Relaxed structures from a DFT study of Rh(C2H4)(acac) adsorbed on Rh(211)

They can include metastable forms and reference structures, such as a clean host or a free molecule. Learned potentials proposed many of the starting structures, and made any amorphous part.

A slab (C7H11O2Rh121), relaxed in rev-vdW-DF2 with the first 60 atoms held:
141
Lattice="13.4753 0 0 -2.6951 13.2031 0 0 0 25" pbc="T T F"
Rh 6.738 0 6
Rh -0.27 1.32 6
Rh 6.199 2.641 6
Rh -0.808 3.961 6
Rh 5.66 5.281 6
Rh -1.347 6.601 6
Rh 5.121 7.922 6
Rh -1.887 9.242 6
Rh 4.582 10.562 6
Rh -2.426 11.883 6
Rh 2.156 0.44 6.778
Rh 8.624 1.76 6.778
Rh 1.617 3.081 6.778
Rh 8.085 4.401 6.778
Rh 1.078 5.721 6.778
Rh 7.546 7.042 6.778
Rh 0.539 8.362 6.778
Rh 7.007 9.682 6.778
Rh 0 11.002 6.778
Rh 6.468 12.323 6.778
Rh 11.05 0.88 7.556
Rh 4.043 2.2 7.556
Rh 10.511 3.521 7.556
Rh 3.504 4.841 7.556
Rh 9.972 6.161 7.556
Rh 2.965 7.482 7.556
Rh 9.433 8.802 7.556
Rh 2.426 10.122 7.556
Rh 8.894 11.443 7.556
Rh 1.887 12.763 7.556
Rh 0 0 8.334
Rh 6.468 1.32 8.334
Rh -0.539 2.641 8.334
Rh 5.929 3.961 8.334
Rh -1.078 5.281 8.334
Rh 5.39 6.601 8.334
Rh -1.617 7.922 8.334
Rh 4.851 9.242 8.334
Rh -2.156 10.562 8.334
Rh 4.312 11.883 8.334
Rh 8.894 0.44 9.112
Rh 1.887 1.76 9.112
Rh 8.355 3.081 9.112
Rh 1.347 4.401 9.112
Rh 7.816 5.721 9.112
Rh 0.808 7.042 9.112
Rh 7.277 8.362 9.112
Rh 0.27 9.682 9.112
Rh 6.738 11.002 9.112
Rh -0.269 12.323 9.112
Rh 4.312 0.88 9.89
Rh 10.78 2.2 9.89
Rh 3.773 3.521 9.89
Rh 10.241 4.841 9.89
Rh 3.234 6.161 9.89
Rh 9.702 7.482 9.89
Rh 2.695 8.802 9.89
Rh 9.163 10.122 9.89
Rh 2.156 11.443 9.89
Rh 8.624 12.763 9.89
Rh 13.199 1.318 10.649
Rh 6.169 2.644 10.649
Rh 6.716 0 10.656
Rh 12.65 3.953 10.655
Rh 5.636 5.277 10.65
Rh 12.108 6.596 10.65
Rh 5.099 7.919 10.652
Rh 11.569 9.239 10.654
Rh 4.562 10.561 10.655
Rh 11.031 11.88 10.653
Rh 2.135 0.425 11.4
Rh 8.592 1.744 11.413
Rh 1.6 3.065 11.398
Rh 8.056 4.391 11.39
Rh 1.047 5.71 11.392
Rh 7.511 7.035 11.391
Rh 0.506 8.355 11.392
Rh 6.972 9.682 11.395
Rh -0.028 10.996 11.398
Rh 6.437 12.331 11.422
Rh 11.044 0.875 12.181
Rh 4.048 2.164 12.218
Rh 10.517 3.514 12.178
Rh 3.502 4.833 12.178
Rh 9.969 6.162 12.174
Rh 2.958 7.49 12.183
Rh 9.428 8.803 12.171
Rh 2.415 10.13 12.184
Rh 8.892 11.448 12.173
Rh 1.885 12.738 12.207
Rh 0.001 0.015 13.039
Rh 6.485 1.348 13.025
Rh 12.916 2.645 13.038
Rh 5.932 3.968 13.026
Rh 12.395 5.278 13.034
Rh 5.385 6.605 13.036
Rh 11.847 7.915 13.034
Rh 4.852 9.247 13.029
Rh -2.155 10.567 13.041
Rh 4.337 11.868 13.012
Rh 1.881 1.756 13.699
Rh 8.347 3.132 13.678
Rh 1.33 4.391 13.69
Rh 7.796 5.735 13.693
Rh 0.785 7.031 13.688
Rh 7.26 8.359 13.693
Rh 0.238 9.658 13.684
Rh 6.741 10.985 13.704
Rh -0.3 12.325 13.687
Rh 8.864 0.443 13.909
Rh 10.733 2.211 14.434
Rh 3.705 3.532 14.419
Rh 10.189 4.861 14.412
Rh 3.163 6.141 14.408
Rh 9.643 7.476 14.41
Rh 2.634 8.756 14.406
Rh 9.117 10.095 14.411
Rh 8.607 12.712 14.404
Rh 4.305 0.924 14.493
Rh 2.082 11.37 14.54
Rh 6.656 0.068 15.232
C 9.145 1.007 15.968
H 9.866 1.896 16.123
H 7.483 2.403 16.211
C 7.789 1.367 16.423
H -0.453 12.835 16.442
H 9.573 0.142 16.495
O 4.82 0.178 16.465
C 1.588 12.136 16.511
O 4.626 11.774 16.563
C 2.385 10.929 16.658
H 5.337 9.329 16.84
C 3.817 10.835 16.824
H -0.284 11.101 16.86
H 1.825 10.058 17.006
C 0.157 12.098 16.989
H 3.714 8.722 17.316
H 7.517 1.042 17.438
C 4.411 9.569 17.381
H 0.132 12.368 18.06
H 4.669 9.733 18.44

A slab (C7H11O2Rh121), relaxed in rev-vdW-DF2 with the first 60 atoms held:
141
Lattice="13.4753 0 0 -2.6951 13.2031 0 0 0 25" pbc="T T F"
Rh 6.738 0 6
Rh -0.27 1.32 6
Rh 6.199 2.641 6
Rh -0.808 3.961 6
Rh 5.66 5.281 6
Rh -1.347 6.601 6
Rh 5.121 7.922 6
Rh -1.887 9.242 6
Rh 4.582 10.562 6
Rh -2.426 11.883 6
Rh 2.156 0.44 6.778
Rh 8.624 1.76 6.778
Rh 1.617 3.081 6.778
Rh 8.085 4.401 6.778
Rh 1.078 5.721 6.778
Rh 7.546 7.042 6.778
Rh 0.539 8.362 6.778
Rh 7.007 9.682 6.778
Rh 0 11.002 6.778
Rh 6.468 12.323 6.778
Rh 11.05 0.88 7.556
Rh 4.043 2.2 7.556
Rh 10.511 3.521 7.556
Rh 3.504 4.841 7.556
Rh 9.972 6.161 7.556
Rh 2.965 7.482 7.556
Rh 9.433 8.802 7.556
Rh 2.426 10.122 7.556
Rh 8.894 11.443 7.556
Rh 1.887 12.763 7.556
Rh 0 0 8.334
Rh 6.468 1.32 8.334
Rh -0.539 2.641 8.334
Rh 5.929 3.961 8.334
Rh -1.078 5.281 8.334
Rh 5.39 6.601 8.334
Rh -1.617 7.922 8.334
Rh 4.851 9.242 8.334
Rh -2.156 10.562 8.334
Rh 4.312 11.883 8.334
Rh 8.894 0.44 9.112
Rh 1.887 1.76 9.112
Rh 8.355 3.081 9.112
Rh 1.347 4.401 9.112
Rh 7.816 5.721 9.112
Rh 0.808 7.042 9.112
Rh 7.277 8.362 9.112
Rh 0.27 9.682 9.112
Rh 6.738 11.002 9.112
Rh -0.269 12.323 9.112
Rh 4.312 0.88 9.89
Rh 10.78 2.2 9.89
Rh 3.773 3.521 9.89
Rh 10.241 4.841 9.89
Rh 3.234 6.161 9.89
Rh 9.702 7.482 9.89
Rh 2.695 8.802 9.89
Rh 9.163 10.122 9.89
Rh 2.156 11.443 9.89
Rh 8.624 12.763 9.89
Rh 6.176 2.642 10.643
Rh 5.639 5.28 10.649
Rh 12.107 6.596 10.65
Rh 6.712 0.002 10.662
Rh 13.189 1.319 10.652
Rh 12.648 3.958 10.655
Rh 5.102 7.921 10.651
Rh 11.567 9.237 10.653
Rh 4.559 10.565 10.669
Rh 11.027 11.875 10.653
Rh 2.124 0.43 11.4
Rh 8.588 1.749 11.412
Rh 1.593 3.071 11.393
Rh 8.057 4.393 11.389
Rh 1.044 5.713 11.393
Rh 7.512 7.037 11.388
Rh 0.504 8.356 11.396
Rh 6.979 9.685 11.396
Rh -0.03 10.995 11.397
Rh 6.437 12.331 11.416
Rh 11.046 0.891 12.191
Rh 4.049 2.188 12.186
Rh 10.514 3.508 12.192
Rh 3.504 4.84 12.176
Rh 9.97 6.154 12.174
Rh 2.961 7.482 12.176
Rh 9.425 8.812 12.175
Rh 2.415 10.123 12.184
Rh 8.895 11.465 12.201
Rh 1.881 12.752 12.191
Rh 0.006 0.004 13.027
Rh -0.533 2.643 13.021
Rh 5.925 3.971 13.029
Rh -1.075 5.272 13.036
Rh 5.383 6.607 13.037
Rh 11.841 7.906 13.026
Rh 4.857 9.243 13.04
Rh -2.151 10.564 13.04
Rh 4.327 11.86 13.035
Rh 6.488 1.348 13.062
Rh 1.889 1.753 13.699
Rh 8.333 3.13 13.682
Rh 1.339 4.391 13.693
Rh 7.791 5.735 13.688
Rh 0.786 7.034 13.692
Rh 7.259 8.355 13.69
Rh 0.242 9.663 13.685
Rh 6.753 10.987 13.699
Rh -0.292 12.321 13.695
Rh 8.908 0.443 13.757
Rh 4.286 0.897 14.44
Rh 3.713 3.51 14.414
Rh 10.178 4.874 14.405
Rh 3.171 6.146 14.41
Rh 9.64 7.473 14.41
Rh 2.626 8.762 14.406
Rh 9.122 10.079 14.413
Rh 10.759 2.244 14.488
Rh 2.098 11.406 14.46
Rh 8.624 12.751 14.463
Rh 3.874 13.06 15.34
O 8.511 0.612 15.968
H 6.895 2.647 16.24
H 0.064 1.498 16.329
O 11.352 0.013 16.413
C 8.847 1.768 16.443
H 2.131 10.93 16.405
C 11.404 1.33 16.494
C 10.218 2.16 16.601
C 2.557 11.944 16.686
C 12.725 1.909 16.945
C 7.752 2.671 16.934
H 12.745 3.004 16.876
H 4.544 11.091 17.001
H 10.365 3.136 17.072
H 8.09 3.706 17.071
C 3.901 11.966 17.139
H 1.813 12.599 17.145
H 7.401 2.284 17.908
H 12.905 1.606 17.991
H 4.186 12.637 17.954

A slab (C7H11O2Rh121), relaxed in rev-vdW-DF2 with the first 60 atoms held:
141
Lattice="13.4753 0 0 -2.6951 13.2031 0 0 0 25" pbc="T T F"
Rh 6.738 0 6
Rh -0.27 1.32 6
Rh 6.199 2.641 6
Rh -0.808 3.961 6
Rh 5.66 5.281 6
Rh -1.347 6.601 6
Rh 5.121 7.922 6
Rh -1.887 9.242 6
Rh 4.582 10.562 6
Rh -2.426 11.883 6
Rh 2.156 0.44 6.778
Rh 8.624 1.76 6.778
Rh 1.617 3.081 6.778
Rh 8.085 4.401 6.778
Rh 1.078 5.721 6.778
Rh 7.546 7.042 6.778
Rh 0.539 8.362 6.778
Rh 7.007 9.682 6.778
Rh 0 11.002 6.778
Rh 6.468 12.323 6.778
Rh 11.05 0.88 7.556
Rh 4.043 2.2 7.556
Rh 10.511 3.521 7.556
Rh 3.504 4.841 7.556
Rh 9.972 6.161 7.556
Rh 2.965 7.482 7.556
Rh 9.433 8.802 7.556
Rh 2.426 10.122 7.556
Rh 8.894 11.443 7.556
Rh 1.887 12.763 7.556
Rh 0 0 8.334
Rh 6.468 1.32 8.334
Rh -0.539 2.641 8.334
Rh 5.929 3.961 8.334
Rh -1.078 5.281 8.334
Rh 5.39 6.601 8.334
Rh -1.617 7.922 8.334
Rh 4.851 9.242 8.334
Rh -2.156 10.562 8.334
Rh 4.312 11.883 8.334
Rh 8.894 0.44 9.112
Rh 1.887 1.76 9.112
Rh 8.355 3.081 9.112
Rh 1.347 4.401 9.112
Rh 7.816 5.721 9.112
Rh 0.808 7.042 9.112
Rh 7.277 8.362 9.112
Rh 0.27 9.682 9.112
Rh 6.738 11.002 9.112
Rh -0.269 12.323 9.112
Rh 4.312 0.88 9.89
Rh 10.78 2.2 9.89
Rh 3.773 3.521 9.89
Rh 10.241 4.841 9.89
Rh 3.234 6.161 9.89
Rh 9.702 7.482 9.89
Rh 2.695 8.802 9.89
Rh 9.163 10.122 9.89
Rh 2.156 11.443 9.89
Rh 8.624 12.763 9.89
Rh 11.567 9.223 10.636
Rh 4.038 13.2 10.645
Rh 13.185 1.317 10.652
Rh 6.179 2.637 10.652
Rh 12.645 3.959 10.653
Rh 5.642 5.28 10.652
Rh 12.107 6.599 10.653
Rh 5.103 7.923 10.654
Rh 4.567 10.563 10.655
Rh 11.03 11.873 10.655
Rh 2.127 0.421 11.409
Rh 8.593 1.754 11.395
Rh 1.586 3.071 11.398
Rh 8.054 4.398 11.393
Rh 1.042 5.719 11.395
Rh 7.518 7.048 11.399
Rh 0.503 8.365 11.415
Rh 6.98 9.686 11.402
Rh -0.032 10.988 11.408
Rh 6.442 12.318 11.4
Rh 11.042 0.871 12.183
Rh 4.042 2.197 12.175
Rh 10.508 3.513 12.183
Rh 3.501 4.843 12.174
Rh 9.966 6.168 12.178
Rh 2.962 7.489 12.171
Rh 9.42 8.834 12.212
Rh 2.404 10.12 12.181
Rh 8.881 11.468 12.204
Rh 1.882 12.756 12.168
Rh 0.01 0.031 13.018
Rh 6.453 1.321 13.035
Rh -0.536 2.644 13.028
Rh 5.924 3.965 13.036
Rh 12.395 5.282 13.038
Rh 5.381 6.598 13.031
Rh 11.855 7.92 13.011
Rh 4.852 9.243 13.042
Rh -2.133 10.539 12.992
Rh 4.306 11.886 13.049
Rh 8.861 0.448 13.69
Rh 1.88 1.775 13.707
Rh 8.33 3.081 13.69
Rh 1.334 4.403 13.697
Rh 7.795 5.725 13.689
Rh 0.804 7.035 13.689
Rh 7.275 8.373 13.701
Rh 6.715 10.995 13.691
Rh 0.238 9.673 13.839
Rh -0.299 12.316 13.752
Rh 4.247 0.868 14.411
Rh 10.707 2.218 14.406
Rh 3.719 3.516 14.414
Rh 10.17 4.833 14.409
Rh 3.18 6.148 14.412
Rh 9.644 7.445 14.419
Rh 2.668 8.783 14.416
Rh 2.117 11.449 14.412
Rh 9.189 10.086 14.485
Rh 8.566 12.809 14.535
Rh -2.372 11.715 15.218
H -0.919 8.591 15.92
C -0.32 9.513 15.886
H 0.68 9.347 16.33
O 9.385 10.957 16.444
H 6.779 10.561 16.475
C -1.009 10.684 16.456
C 8.445 11.93 16.512
O 0.401 0.116 16.575
C 11.474 0.135 16.646
C 12.789 0.714 16.821
H 0.166 2.671 16.761
H -0.339 11.468 16.834
H 6.338 12.241 16.91
H 10.653 0.758 17.01
C 7.103 11.461 17.02
H -1.785 10.418 17.197
H 11.942 2.646 17.346
C 12.903 2.115 17.358
H 7.198 11.195 18.087
H -0.199 2.072 18.394

A slab (C7H11O2Rh121), relaxed in rev-vdW-DF2 with the first 60 atoms held:
141
Lattice="13.4753 0 0 -2.6951 13.2031 0 0 0 25" pbc="T T F"
Rh 6.738 0 6
Rh -0.27 1.32 6
Rh 6.199 2.641 6
Rh -0.808 3.961 6
Rh 5.66 5.281 6
Rh -1.347 6.601 6
Rh 5.121 7.922 6
Rh -1.887 9.242 6
Rh 4.582 10.562 6
Rh -2.426 11.883 6
Rh 2.156 0.44 6.778
Rh 8.624 1.76 6.778
Rh 1.617 3.081 6.778
Rh 8.085 4.401 6.778
Rh 1.078 5.721 6.778
Rh 7.546 7.042 6.778
Rh 0.539 8.362 6.778
Rh 7.007 9.682 6.778
Rh 0 11.002 6.778
Rh 6.468 12.323 6.778
Rh 11.05 0.88 7.556
Rh 4.043 2.2 7.556
Rh 10.511 3.521 7.556
Rh 3.504 4.841 7.556
Rh 9.972 6.161 7.556
Rh 2.965 7.482 7.556
Rh 9.433 8.802 7.556
Rh 2.426 10.122 7.556
Rh 8.894 11.443 7.556
Rh 1.887 12.763 7.556
Rh 0 0 8.334
Rh 6.468 1.32 8.334
Rh -0.539 2.641 8.334
Rh 5.929 3.961 8.334
Rh -1.078 5.281 8.334
Rh 5.39 6.601 8.334
Rh -1.617 7.922 8.334
Rh 4.851 9.242 8.334
Rh -2.156 10.562 8.334
Rh 4.312 11.883 8.334
Rh 8.894 0.44 9.112
Rh 1.887 1.76 9.112
Rh 8.355 3.081 9.112
Rh 1.347 4.401 9.112
Rh 7.816 5.721 9.112
Rh 0.808 7.042 9.112
Rh 7.277 8.362 9.112
Rh 0.27 9.682 9.112
Rh 6.738 11.002 9.112
Rh -0.269 12.323 9.112
Rh 4.312 0.88 9.89
Rh 10.78 2.2 9.89
Rh 3.773 3.521 9.89
Rh 10.241 4.841 9.89
Rh 3.234 6.161 9.89
Rh 9.702 7.482 9.89
Rh 2.695 8.802 9.89
Rh 9.163 10.122 9.89
Rh 2.156 11.443 9.89
Rh 8.624 12.763 9.89
Rh 6.186 2.634 10.646
Rh 12.647 3.969 10.633
Rh 5.646 5.28 10.649
Rh 11.569 9.239 10.649
Rh 11.029 11.876 10.648
Rh 13.185 1.317 10.656
Rh 12.111 6.598 10.654
Rh 5.096 7.92 10.659
Rh 4.558 10.559 10.657
Rh 4.02 13.2 10.653
Rh 2.123 0.442 11.399
Rh 8.594 1.752 11.397
Rh 1.578 3.084 11.422
Rh 8.052 4.394 11.395
Rh 1.051 5.704 11.421
Rh 7.521 7.04 11.39
Rh 0.511 8.347 11.395
Rh 6.971 9.681 11.399
Rh -0.031 10.996 11.393
Rh 6.436 12.318 11.396
Rh 11.041 0.878 12.182
Rh 4.03 2.221 12.198
Rh 10.508 3.517 12.176
Rh 3.5 4.835 12.176
Rh 9.971 6.162 12.176
Rh 2.966 7.444 12.219
Rh 9.43 8.805 12.176
Rh 2.423 10.112 12.179
Rh 8.89 11.454 12.184
Rh 1.888 12.767 12.176
Rh 6.473 1.326 13.036
Rh -0.537 2.652 13.018
Rh 5.928 3.964 13.014
Rh 12.392 5.278 13.014
Rh 5.399 6.601 13.021
Rh 11.843 7.932 13.034
Rh 4.839 9.233 13.035
Rh -2.157 10.569 13.029
Rh 4.32 11.887 13.04
Rh -2.668 13.191 13.068
Rh 8.887 0.44 13.701
Rh 1.883 1.74 13.726
Rh 8.332 3.084 13.69
Rh 7.801 5.72 13.69
Rh 0.768 7.062 13.687
Rh 7.259 8.367 13.694
Rh 0.249 9.682 13.695
Rh 6.735 11.011 13.699
Rh -0.26 12.3 13.698
Rh 1.312 4.388 13.809
Rh 4.27 0.849 14.408
Rh 10.714 2.214 14.434
Rh 3.818 3.458 14.446
Rh 10.169 4.837 14.412
Rh 9.634 7.472 14.41
Rh 2.618 8.807 14.416
Rh 9.103 10.099 14.412
Rh 2.11 11.425 14.413
Rh 3.162 6.191 14.493
Rh 8.604 12.762 14.452
Rh 13.128 1.329 15.221
C 1.4 4.217 15.979
H 1.83 3.201 16.073
O 3.689 4.84 16.072
H -0.377 6.334 16.214
C 2.421 5.24 16.313
O -0.627 3.101 16.441
C 0.005 4.202 16.363
H 11.653 5.303 16.453
H -1.405 12.786 16.519
H 9.646 12.211 16.641
C -0.761 5.441 16.73
C 12.674 0.02 16.915
C 0.572 0.321 16.886
H 1.436 6.915 17.284
C 2.279 6.233 17.439
H 0.979 1.092 17.547
H 3.201 6.822 17.526
H 11.994 0.576 17.565
H -0.715 5.603 17.82
H 2.117 5.692 18.389
